Relaxed point defects in Sn7GeO16 (Immm)

Each is one defect in a periodic cell, named by the atoms that it adds and removes. Nearby atoms may have rearranged, and its site needn't be the most stable one. Unless it was free, the lattice is the bulk crystal's, which may come from another functional.

Ga in place of one Ge atom (GaGe4O80Sn35, charge +1), loosely relaxed in r2SCAN:
120
Lattice="-10.0071 -3.3416 6.3163 -10.0071 -3.3416 -6.3163 3.3357 -10.0247 6.3163" pbc="T T T"
O -9.997 -4.624 -4.719
O -8.744 -6.679 -3.156
O -7.956 -3.392 -3.154
O -11.304 -6.686 -3.143
Sn -9.978 -3.347 -3.103
O -6.741 -7.961 -1.642
Sn -10.017 -6.678 -1.553
O -13.328 -5.395 -1.613
O -6.678 -5.384 -1.599
Sn -6.658 -3.343 -1.558
O -10.002 -4.599 -1.456
O -10 -8.775 -1.429
O -3.341 -2.069 -1.444
O -12.007 -10.048 0.023
Ge -10.098 -10.023 0.008
O -7.903 -10.014 -0.016
O -17.974 -6.667 -0.008
O -15.355 -6.685 0.02
Sn -13.335 -6.688 0.009
O -11.317 -6.685 0.01
O -8.709 -6.702 0.007
Sn -6.698 -6.694 -0.014
O -4.68 -6.638 0.027
Ge -9.98 -3.35 0.004
O -8.029 -3.354 -0.001
O -5.287 -3.368 0
Ge -3.332 -3.321 0.016
O -16.699 -8.779 1.438
O -3.298 -4.614 1.443
O -9.97 -11.262 1.456
O -10.008 -8.788 1.465
O -3.288 -8.785 1.521
O -9.979 -4.595 1.472
O -3.35 -2.083 1.476
Sn -10.014 -13.365 1.565
O -13.367 -12.096 1.626
O -6.599 -12.022 1.582
Sn -13.392 -10.045 1.576
O -13.318 -7.995 1.621
O -6.635 -8.019 1.582
Sn -16.679 -6.713 1.571
Sn -10.009 -6.675 1.566
Sn -3.333 -6.733 1.567
O -13.322 -5.37 1.602
O -6.713 -5.421 1.602
Sn -6.656 -3.388 1.553
Sn -0.022 -3.337 1.557
Sn -6.839 -10.019 1.681
O -8.686 -13.344 3.123
Sn -16.723 -10 3.088
Sn -10.087 -10.036 3.131
Sn -3.334 -10.021 3.123
O -4.639 -6.679 3.149
Sn -3.33 -3.377 3.104
Sn -13.351 -13.482 3.174
O -11.302 -13.298 3.178
O -12.124 -10.135 3.215
O -14.682 -9.99 3.173
O -5.419 -10.013 3.16
O -1.262 -10.031 3.178
O -15.373 -6.721 3.157
O -11.299 -6.669 3.151
O -8.713 -6.733 3.152
Sn -6.672 -6.698 3.216
O -2.052 -6.667 3.173
Sn -0.021 -6.668 3.217
Sn -13.341 -6.649 3.21
O -5.362 -3.419 3.153
O -7.936 -3.33 3.164
O -8.044 -10.013 3.254
Sn -16.688 -13.328 4.666
O -9.998 -11.337 4.722
O -3.34 -11.327 4.721
O -10.096 -8.725 4.724
O -3.348 -8.724 4.729
O -3.333 -4.652 4.734
O -9.984 -4.627 4.707
O -13.211 -14.675 4.807
Sn -9.927 -13.382 4.751
Sn -6.669 -10.035 4.784
Sn 0.011 -10.014 4.772
Sn -13.433 -9.909 4.775
Sn -10.013 -6.679 4.756
Sn -3.364 -6.685 4.763
Sn -6.641 -3.367 4.757
O -13.754 -12.161 4.896
O -6.651 -12.115 4.853
O -13.319 -7.892 4.861
O -6.676 -7.949 4.862
O 0.022 -7.917 4.884
O -6.68 -5.446 4.863
O -14.847 -12.825 5.741
O -8.574 -13.369 6.325
O -11.227 -13.345 6.319
O -12.079 -10.127 6.271
Sn -10.041 -10.036 6.316
O -8.009 -10.021 6.307
O -5.357 -10.03 6.319
Sn -3.333 -10.027 6.315
O -1.309 -9.996 6.325
O 1.326 -10.006 6.329
O -8.653 -6.696 6.315
Ge -6.693 -6.699 6.312
O -4.725 -6.695 6.324
O -11.383 -6.639 6.316
Sn -9.992 -3.339 6.309
Ga -13.084 -13.541 6.419
O -6.658 -12.111 7.766
Sn -6.696 -10.026 7.844
O -6.687 -7.939 7.771
O -13.386 -14.693 7.879
Sn -9.93 -13.35 7.903
O -3.29 -11.371 7.877
O -10.006 -11.313 7.932
O -10.057 -8.724 7.906
Sn -6.631 -13.345 9.423
O -5.386 -10.075 9.395
O -7.989 -10.018 9.432
O -8.67 -13.329 9.519
O -6.593 -12.02 11.054

Ga in place of one Ge atom (GaGe11O192Sn84, charge -1), relaxed in r2SCAN:
288
Lattice="-10.0071 -10.0247 -6.3163 10.0071 -10.0247 -6.3163 6.6714 -6.6831 12.6326" pbc="T T T"
O -0.011 -18.756 -11.021
O 2.038 -20.087 -9.472
O -1.301 -16.71 -9.463
O 1.279 -16.705 -9.456
Sn 3.335 -16.708 -9.537
Sn 3.336 -20.049 -7.876
O 3.333 -18.009 -7.911
Sn -0.001 -16.708 -7.876
O -3.338 -15.405 -7.917
O 3.337 -15.406 -7.91
Sn -3.337 -13.363 -7.877
Sn 3.336 -13.367 -7.875
O -0.004 -18.8 -7.768
O -0.003 -14.618 -7.767
O 1.963 -20.054 -6.313
O 4.706 -20.052 -6.315
Sn -3.335 -16.705 -6.316
O -1.313 -16.708 -6.316
O 1.31 -16.708 -6.314
Sn 3.336 -16.708 -6.318
O 5.36 -16.706 -6.315
Ge -6.671 -13.356 -6.316
O -4.705 -13.367 -6.315
O -1.966 -13.37 -6.314
Ge -0.001 -13.366 -6.315
O 1.964 -13.364 -6.311
O 4.707 -13.363 -6.312
Ge 6.673 -13.366 -6.315
O -7.984 -10.037 -6.316
O -5.358 -10.033 -6.316
O -1.312 -10.023 -6.315
O 1.312 -10.025 -6.314
Sn 3.336 -10.023 -6.315
O 5.359 -10.026 -6.314
O 7.984 -10.022 -6.314
O -0.002 -18.797 -4.86
O 6.666 -18.793 -4.864
O 0 -14.62 -4.858
O 6.671 -14.619 -4.858
O -6.67 -12.108 -4.859
O -0.001 -12.112 -4.859
O 6.672 -12.112 -4.858
O 0.015 -7.937 -4.856
O 6.656 -7.937 -4.856
Sn 3.335 -20.05 -4.757
Sn 0 -16.708 -4.76
Sn 6.672 -16.707 -4.761
Sn -3.336 -13.364 -4.755
Sn 3.336 -13.365 -4.755
Sn -6.672 -10.005 -4.753
Sn -0.002 -10.022 -4.758
Sn 6.674 -10.022 -4.758
O -6.674 -7.971 -4.793
O 3.332 -22.092 -4.715
O 3.334 -18.009 -4.714
O -3.335 -15.407 -4.713
O 3.335 -15.406 -4.712
O -3.329 -11.327 -4.715
O 3.336 -11.323 -4.712
O 9.999 -11.329 -4.714
O -3.32 -8.731 -4.705
O 3.336 -8.722 -4.712
O 5.371 -23.392 -3.169
O 4.627 -20.046 -3.151
Sn 6.673 -20.046 -3.216
O -1.293 -16.709 -3.17
O 1.293 -16.709 -3.17
O 5.379 -16.706 -3.171
O 7.964 -16.705 -3.171
Sn -6.671 -13.357 -3.213
Sn 0 -13.365 -3.212
Sn 6.672 -13.366 -3.212
O -5.374 -10.059 -3.156
O -1.291 -10.028 -3.165
O 1.294 -10.026 -3.168
O 5.378 -10.026 -3.167
O 7.963 -10.028 -3.165
Sn 0.002 -6.681 -3.213
Sn 6.669 -6.681 -3.213
O 2.042 -20.049 -3.148
Sn 3.336 -16.709 -3.105
O -4.627 -13.369 -3.145
O -2.043 -13.368 -3.146
O 2.043 -13.365 -3.146
O 4.629 -13.365 -3.146
O 8.714 -13.369 -3.145
Sn -3.337 -10.028 -3.101
Sn 3.336 -10.023 -3.102
Sn 10.009 -10.03 -3.1
O -4.616 -6.686 -3.139
O -2.035 -6.682 -3.147
O 2.045 -6.682 -3.144
O 4.627 -6.682 -3.144
Sn 6.667 -23.391 -1.556
O 6.656 -21.344 -1.612
Sn 3.338 -20.052 -1.559
O 0 -18.751 -1.604
O 6.665 -18.747 -1.602
Sn 0 -16.709 -1.561
Sn 6.672 -16.711 -1.562
O 0.001 -14.668 -1.604
O 6.671 -14.667 -1.603
Sn -3.335 -13.367 -1.555
Sn 3.336 -13.366 -1.556
Sn 10.007 -13.372 -1.557
O -6.672 -12.07 -1.594
O 0.002 -12.066 -1.603
O 6.671 -12.066 -1.601
Sn 0.001 -10.024 -1.56
Sn 6.672 -10.024 -1.559
O 0.004 -7.982 -1.601
O 6.668 -7.983 -1.6
Sn -3.335 -6.683 -1.559
Sn 3.336 -6.677 -1.556
O 0.004 -5.38 -1.601
Sn 0.001 -3.338 -1.559
O 3.321 -22.137 -1.46
O 3.337 -17.962 -1.458
O -3.335 -15.456 -1.457
O 3.337 -15.454 -1.459
O 10.007 -15.459 -1.456
O -3.33 -11.281 -1.452
O 3.338 -11.277 -1.456
O 10 -11.284 -1.451
O -3.333 -8.774 -1.453
O 3.338 -8.768 -1.456
O -3.333 -4.592 -1.452
O 3.336 -4.59 -1.455
O 5.269 -23.393 0
O 7.974 -23.385 0
O 4.648 -20.051 -0.002
Sn 6.677 -20.057 -0.001
O 2.024 -20.049 -0.002
O 8.694 -20.043 0
O -1.371 -16.712 -0.005
O 1.372 -16.711 -0.005
Ge 3.338 -16.708 -0.002
O 5.303 -16.704 -0.003
O 8.041 -16.707 -0.001
Ge 10.007 -16.718 0
O -4.648 -13.369 0.001
O -2.024 -13.368 -0.002
Sn 0 -13.366 0.001
O 2.026 -13.366 -0.003
O 4.649 -13.366 -0.001
Sn 6.672 -13.369 0
O 8.695 -13.371 0
O 11.318 -13.37 0.001
Ge -3.335 -10.025 0
O -1.369 -10.022 -0.002
O 1.373 -10.021 -0.003
Ge 3.336 -10.022 0
O 5.303 -10.024 0
O 8.04 -10.025 0.002
Ge 10.007 -10.028 0
O -2.023 -6.68 -0.001
Sn 0 -6.679 0
O 2.025 -6.679 0
O 4.648 -6.679 0.001
O -1.369 -3.345 0.003
O 1.37 -3.342 0.001
O 3.322 -22.135 1.458
O 10.013 -22.104 1.523
O 3.342 -17.964 1.45
O 10.006 -17.967 1.455
O -3.338 -15.457 1.452
O 3.339 -15.457 1.451
O 10.007 -15.459 1.456
O -3.338 -11.276 1.453
O 3.34 -11.274 1.452
O 10.005 -11.281 1.456
O 3.343 -8.765 1.451
O 3.336 -4.59 1.457
Sn 6.665 -23.391 1.555
O 6.654 -21.344 1.611
Sn 10.008 -20.068 1.564
Sn 3.338 -20.05 1.556
O 0.001 -18.752 1.593
O 6.666 -18.748 1.6
Sn 0.001 -16.708 1.558
Sn 6.672 -16.711 1.56
O 0 -14.668 1.593
O 6.674 -14.669 1.601
O 13.339 -14.67 1.602
Sn -3.336 -13.366 1.559
Sn 3.337 -13.366 1.559
Sn 10.007 -13.372 1.557
O 0.003 -12.065 1.594
O 6.675 -12.066 1.601
Sn 0.001 -10.025 1.559
Sn 6.672 -10.025 1.561
O 0.001 -7.98 1.594
O 6.672 -7.983 1.601
Sn 3.336 -6.677 1.558
O 0.001 -5.382 1.605
Sn 0.001 -3.341 1.562
O 2.043 -20.049 3.146
O 4.627 -20.047 3.149
Sn 3.335 -16.711 3.101
Sn 10.007 -16.718 3.102
O -2.055 -13.364 3.139
O 2.057 -13.368 3.139
O 4.637 -13.365 3.146
O 8.716 -13.367 3.145
O 11.298 -13.367 3.145
Sn 3.334 -10.019 3.101
Sn 10.007 -10.026 3.102
O 2.044 -6.681 3.146
O 4.629 -6.681 3.146
Sn 0 -20.039 3.214
Sn 6.672 -20.047 3.216
O 8.71 -20.017 3.16
O 11.305 -20.013 3.161
O -1.297 -16.744 3.155
O 1.298 -16.741 3.155
O 5.38 -16.711 3.167
O 7.964 -16.708 3.17
O 12.05 -16.709 3.17
Sn 0.001 -13.367 3.22
Sn 6.674 -13.369 3.213
Sn 13.341 -13.368 3.213
O -1.297 -9.991 3.156
O 1.298 -9.988 3.155
O 5.38 -10.021 3.166
O 7.965 -10.023 3.168
Sn 0 -6.693 3.214
Sn 6.671 -6.684 3.213
O 1.293 -3.344 3.171
O 3.342 -18.009 4.716
O 10.006 -18.005 4.723
O -3.347 -15.414 4.706
O 3.352 -15.414 4.705
O 10.007 -15.408 4.713
O 3.349 -11.318 4.705
O 10.007 -11.328 4.713
O 3.344 -8.721 4.715
O 3.335 -4.643 4.712
Sn 0 -16.689 4.752
Sn 6.67 -16.708 4.76
Sn 13.344 -16.707 4.76
O -0.003 -14.654 4.793
Sn 3.342 -13.366 4.761
Sn 10.007 -13.369 4.754
O 0.003 -12.079 4.792
Sn 0 -10.044 4.753
Sn 6.67 -10.027 4.759
Sn 3.335 -6.684 4.756
O 0.001 -18.791 4.861
O 6.666 -18.794 4.866
O 13.349 -18.793 4.866
O 6.686 -14.622 4.858
O 13.327 -14.622 4.858
O 6.687 -12.112 4.857
O -0.001 -7.942 4.86
O 6.67 -7.938 4.859
Sn -3.33 -16.702 6.317
Sn 3.331 -16.701 6.316
Ga 0.001 -13.366 6.316
O 2.034 -13.37 6.316
O 4.738 -13.366 6.316
Ge 6.674 -13.366 6.317
O 8.639 -13.366 6.317
O 11.375 -13.366 6.317
Ge 13.34 -13.367 6.316
O 1.313 -10.014 6.316
Sn 3.331 -10.031 6.316
O 5.359 -10.027 6.315
O 7.984 -10.024 6.314
Sn 10.007 -10.027 6.315
O 1.966 -6.683 6.316
O 4.705 -6.68 6.315
Ge 6.67 -6.684 6.315
Sn 3.336 -3.346 6.317
O 6.687 -12.111 7.775
O 6.665 -7.94 7.767
Sn 3.341 -13.366 7.872
Sn 10.007 -13.363 7.88
O 3.348 -11.319 7.927
O 10.007 -11.324 7.92
Sn 6.67 -10.025 7.873
O 3.343 -8.723 7.917
Sn 3.335 -6.687 7.877
Sn 6.673 -6.686 9.417
Sn 3.335 -10.021 9.532
O 5.38 -10.023 9.466
O 7.964 -10.024 9.463
O 4.627 -6.685 9.484
O 6.664 -7.985 11.033
